Relaxed crystal structures

AgClF (C2/c), relaxed in HSE06:
{"group": "C2/c", "cell": {"a": 5.954, "b": 5.765, "c": 7.483, "beta": 103.29}, "sites": [["Ag", "4c", 0.25, 0.25, 0], ["Cl", "4e", 0, 0.5386, 0.25], ["F", "4a", 0, 0, 0]]}

AgClF (P21/c), relaxed in HSE06:
{"group": "P2_1/c", "cell": {"a": 6.08, "b": 13.168, "c": 4.076, "beta": 89.65}, "sites": [["Ag", "2a", 0, 0, 0], ["Ag", "2d", 0.5, 0, 0.5], ["F", "4e", 0.194, 0.0618, 0.372], ["Cl", "4e", 0.3063, 0.8879, 0.8751]]}

Ag2HgGeSe4 (I-4), relaxed in HSE06:
{"group": "I-4", "cell": {"a": 6.078, "c": 11.608}, "sites": [["Ag", "2a", 0, 0, 0], ["Ag", "2c", 0, 0.5, 0.25], ["Hg", "2d", 0, 0.5, 0.75], ["Ge", "2b", 0, 0, 0.5], ["Se", "8g", 0.2265, 0.2297, 0.3838]]}

Sr2Sc2Sn2O (I4/mmm), relaxed in HSE06:
{"group": "I4/mmm", "cell": {"a": 4.545, "c": 17.093}, "sites": [["Sr", "4e", 0, 0, 0.1683], ["Sc", "4c", 0, 0.5, 0], ["Sn", "4e", 0, 0, 0.3798], ["O", "2a", 0, 0, 0]]}
